Relaxed surfaces of InYTe2 (R-3m)

Miller indices refer to the conventional cell with roughly a = 4.4 Å, c = 24.2 Å. A slab's termination, or an adsorbate's site, needn't be the most stable one. Unless it was free, the lattice is the bulk crystal's, which may come from another functional.

A (0001) slab (4 In, 8 Te and 4 Y atoms), relaxed in r2SCAN:
16
Lattice="4.4156 0 0 0 7.648 0 0 0 31.451" pbc="T T F"
In 0 0.09 8.041
Te 0 2.556 9.938
Te 2.208 6.382 9.901
Y 2.208 1.29 11.668
Y 0 5.083 11.698
Te 2.208 3.841 13.455
Te 0 7.631 13.45
In 2.208 6.386 15.676
In 0 2.536 15.775
Te 2.208 1.291 18.001
Te 0 5.081 17.996
Y 2.208 3.839 19.753
Y 0 7.633 19.783
Te 2.208 6.367 21.513
Te 0 2.541 21.55
In 2.208 1.185 23.41

A (0001) slab (2 In, 4 Te and 2 Y atoms), relaxed in r2SCAN with the first 3 atoms held:
8
Lattice="4.4156 0 0 -2.2078 3.824 0 0 0 29.1804" pbc="T T F"
In 0 0 13.455
Te 0 2.549 15.725
Y 2.208 1.275 17.493
Te 0 0 8.049
Y 0 2.549 9.602
Te 2.208 1.275 11.58
Te 0 0 19.391
In 0 2.549 21.32
